Relaxed crystal structures

Ba6Mg7H26 (Immm), relaxed in r2SCAN:
{"group": "Immm", "cell": {"a": 5.778, "b": 11.9, "c": 14.91}, "sites": [["Ba", "4i", 0, 0, 0.1439], ["Ba", "8l", 0, 0.2407, 0.3525], ["Mg", "2b", 0, 0.5, 0.5], ["Mg", "4f", 0.2545, 0.5, 0], ["Mg", "4g", 0, 0.2415, 0], ["Mg", "4j", 0.5, 0, 0.2812], ["H", "4i", 0, 0, 0.4109], ["H", "4j", 0.5, 0, 0.129], ["H", "4j", 0.5, 0, 0.4131], ["H", "8l", 0, 0.2243, 0.1269], ["H", "8n", 0.2495, 0.1146, 0], ["H", "8n", 0.2645, 0.3377, 0], ["H", "16o", 0.2311, 0.3877, 0.2456]]}

BaS3 (P-421m), relaxed in r2SCAN:
{"group": "P-42_1m", "cell": {"a": 6.924, "c": 4.203}, "sites": [["Ba", "2a", 0, 0, 0], ["S", "2c", 0, 0.5, 0.2082], ["S", "4e", 0.1789, 0.6789, 0.4743]]}

BaBe2N2 (I4/mcm), relaxed in r2SCANh:
{"group": "I4/mcm", "cell": {"a": 5.635, "c": 8.42}, "sites": [["Ba", "4a", 0, 0, 0.25], ["Be", "8h", 0.1282, 0.6282, 0], ["N", "8h", 0.3337, 0.8337, 0]]}

BaSrBe4P4 (Cmmm), relaxed in r2SCAN:
{"group": "Cmmm", "cell": {"a": 5.255, "b": 12.683, "c": 5.248}, "sites": [["Ba", "2a", 0, 0, 0], ["Sr", "2c", 0.5, 0, 0.5], ["Be", "8m", 0.25, 0.25, 0.2475], ["P", "4i", 0, 0.3493, 0], ["P", "4j", 0, 0.1523, 0.5]]}

BaBe5P4 (I-4m2), relaxed in r2SCAN:
{"group": "I-4m2", "cell": {"a": 3.662, "c": 23.2}, "sites": [["Ba", "2c", 0, 0.5, 0.25], ["Be", "2a", 0, 0, 0], ["Be", "4e", 0, 0, 0.1115], ["Be", "4e", 0, 0, 0.3924], ["P", "4f", 0, 0.5, 0.0547], ["P", "4f", 0, 0.5, 0.8365]]}

BaSrBe4As4 (Cmmm), relaxed in r2SCAN:
{"group": "Cmmm", "cell": {"a": 5.422, "b": 13.066, "c": 5.415}, "sites": [["Ba", "2a", 0, 0, 0], ["Sr", "2c", 0.5, 0, 0.5], ["Be", "8m", 0.25, 0.25, 0.2471], ["As", "4i", 0, 0.3522, 0], ["As", "4j", 0, 0.1496, 0.5]]}

BaCaBe4P4 (Cmmm), relaxed in r2SCAN:
{"group": "Cmmm", "cell": {"a": 5.217, "b": 12.549, "c": 5.189}, "sites": [["Ba", "2a", 0, 0, 0], ["Ca", "2c", 0.5, 0, 0.5], ["Be", "8m", 0.25, 0.25, 0.2456], ["P", "4i", 0, 0.352, 0], ["P", "4j", 0, 0.1511, 0.5]]}

BaSrBe4P4 (P4/mmm), relaxed in r2SCAN:
{"group": "P4/mmm", "cell": {"a": 3.711, "c": 12.681}, "sites": [["Ba", "1a", 0, 0, 0], ["Sr", "1d", 0.5, 0.5, 0.5], ["Be", "4i", 0, 0.5, 0.2548], ["P", "2h", 0.5, 0.5, 0.1568], ["P", "2g", 0, 0, 0.3539]]}

BaSrBe4P4 (C2/m), relaxed in r2SCAN:
{"group": "C2/m", "cell": {"a": 13.202, "b": 3.712, "c": 7.426, "beta": 106.11}, "sites": [["Ba", "2a", 0, 0, 0], ["Sr", "2c", 0, 0, 0.5], ["Be", "4i", 0.2519, 0, 0.8733], ["Be", "4i", 0.2478, 0, 0.3767], ["P", "4i", 0.3464, 0, 0.1775], ["P", "4i", 0.3506, 0, 0.6696]]}
